Relaxed point defects in TaNbO4 (C2/m)

Each is one defect in a periodic cell, named by the atoms that it adds and removes. Nearby atoms may have rearranged, and its site needn't be the most stable one. Unless it was free, the lattice is the bulk crystal's, which may come from another functional.

One interstitial Cl atom (ClNb12O48Ta12, atomic moments summing to 0.9 μB), loosely relaxed in HSE06:
73
Lattice="4.0499 -5.8076 6.3354 4.0499 5.8076 6.3354 -9.1403 -5.8076 6.4365" pbc="T T T"
O 0.023 -0.166 2.157
Nb -0.516 -0.014 4.177
O 1.819 0.008 4.213
O -2.599 -3.875 4.272
O 0.126 -1.951 4.308
Ta 2.156 -1.919 4.614
Ta 2.173 1.931 4.634
Ta -4.456 -3.871 4.703
O -0.715 -3.88 6.302
O -0.712 0.036 6.297
O 2.173 -5.843 6.412
O 2.158 -1.893 6.403
O 2.165 1.927 6.422
O -4.45 -3.87 6.482
Ta -7.311 -5.76 8.007
Ta -0.682 -3.876 8.076
Ta -0.689 0.008 8.071
O 1.379 -3.844 8.439
O 1.342 -0.022 8.448
O -5.309 -5.795 8.486
O -0.355 -5.806 8.529
Nb 2.016 -5.821 8.529
O -2.528 -3.869 8.489
O -5.321 -1.947 8.486
O -0.358 -1.934 8.516
Nb 1.993 -1.926 8.492
O 4.043 -1.75 8.514
O -2.539 0.009 8.482
Nb 2.003 1.934 8.546
O 4.065 1.933 8.459
O 1.334 3.867 8.465
Nb -4.613 -7.726 8.597
Nb -4.614 -3.871 8.628
O -0.369 1.933 8.559
O -6.979 -7.733 8.66
O -6.891 -3.868 8.755
Nb -3.058 -7.714 10.538
O -0.682 -7.744 10.535
O -0.635 -3.865 10.527
Nb 3.557 -1.927 10.545
Nb -3.057 -0.031 10.538
O -0.672 -0.006 10.533
Nb 3.522 1.933 10.514
O 5.899 1.932 10.509
O -2.4 -9.683 10.643
O -2.351 -5.783 10.556
O 1.469 -5.798 10.59
Nb -3.054 -3.871 10.566
O 4.153 -3.843 10.555
O -2.343 -1.958 10.56
O 1.494 -1.93 10.566
O 5.871 -1.943 10.564
O -5.124 -7.683 10.659
O -5.105 -3.873 10.71
O 4.166 -0.013 10.666
Ta -0.379 -5.805 11.031
Ta -0.377 -1.938 11.021
Ta 6.218 -0.014 10.966
O -3.098 -7.335 12.635
O 3.35 -1.962 12.641
O -3.097 -0.402 12.626
O -3.214 -3.872 12.704
O -0.358 -5.797 12.806
O -0.346 -1.948 12.794
Cl -4.566 -9.664 13.045
Ta -3.266 -7.793 14.346
Ta 3.375 -1.939 14.42
Ta -3.211 -3.873 14.484
O 1.518 -1.947 14.821
Nb -0.569 -5.826 14.933
O -1.205 -3.874 14.869
O -2.942 -5.824 14.999
O -1.069 -5.866 17

One interstitial Cl atom (ClNb12O48Ta12, charge -1), relaxed in HSE06:
73
Lattice="4.0499 -5.8076 6.3354 4.0499 5.8076 6.3354 -9.1403 -5.8076 6.4365" pbc="T T T"
O 0.027 -0.024 2.144
O -2.697 -1.944 2.159
Nb -0.524 0.001 4.204
O 1.86 -0.007 4.204
O 0.148 -1.946 4.306
Ta 2.165 -1.945 4.662
Ta 2.17 1.929 4.661
Ta -4.393 -3.842 4.833
Cl -3.136 -1.942 6.168
O -0.684 -3.922 6.323
O -0.685 0.033 6.323
O 2.202 -5.836 6.435
O 2.21 -1.944 6.437
O 2.203 1.946 6.436
O -4.543 -4.315 6.545
Ta -7.267 -5.82 8.149
Ta -0.667 -3.897 8.105
Ta -0.667 0.009 8.105
O 1.358 -3.868 8.43
O 1.357 -0.019 8.43
O -0.344 -5.818 8.519
O -2.527 -3.94 8.517
O -5.251 -1.944 8.54
O 4.087 -1.945 8.467
O -2.528 0.051 8.517
O -0.344 1.93 8.519
O 4.077 1.941 8.48
O -6.987 -7.752 8.645
Nb -4.596 -7.752 8.614
O -5.294 -5.837 8.626
Nb 2.007 -5.806 8.56
O -6.966 -3.881 8.635
Nb -4.591 -3.91 8.631
O -0.37 -1.944 8.567
Nb 2.016 -1.943 8.559
Nb 2.007 1.919 8.561
O -0.757 -7.754 10.424
O -0.673 -3.891 10.515
Nb 3.535 -1.946 10.534
O 5.922 -1.946 10.511
O -0.674 0.001 10.516
Nb 3.526 1.916 10.539
O 5.91 1.924 10.54
Nb -3.036 -7.752 10.551
O 1.46 -5.668 10.579
Nb -3.033 -3.898 10.578
O 4.215 -3.878 10.611
O -2.4 -1.945 10.641
O 1.472 -1.944 10.618
Nb -3.034 0.007 10.578
O 4.214 -0.014 10.612
O 1.46 1.782 10.58
O -2.345 -9.677 10.693
O -5.118 -7.752 10.688
O -2.342 -5.828 10.694
O -5.112 -3.867 10.688
Ta -0.392 -1.947 11.024
Ta 6.22 -0.012 10.996
Ta -0.342 -5.86 11.171
O -3.195 -7.752 12.702
O -3.239 -3.865 12.708
O 3.362 -1.946 12.653
O -3.239 -0.023 12.708
O -0.392 -1.946 12.805
O -0.498 -5.381 12.881
Ta 3.379 -1.944 14.442
Ta -3.198 -7.752 14.482
Ta -3.217 -3.877 14.484
O 1.505 -1.943 14.812
O -2.917 -5.815 14.971
Nb -0.542 -5.786 14.967
O -1.245 -3.86 14.962
O -1.062 -5.83 17.023
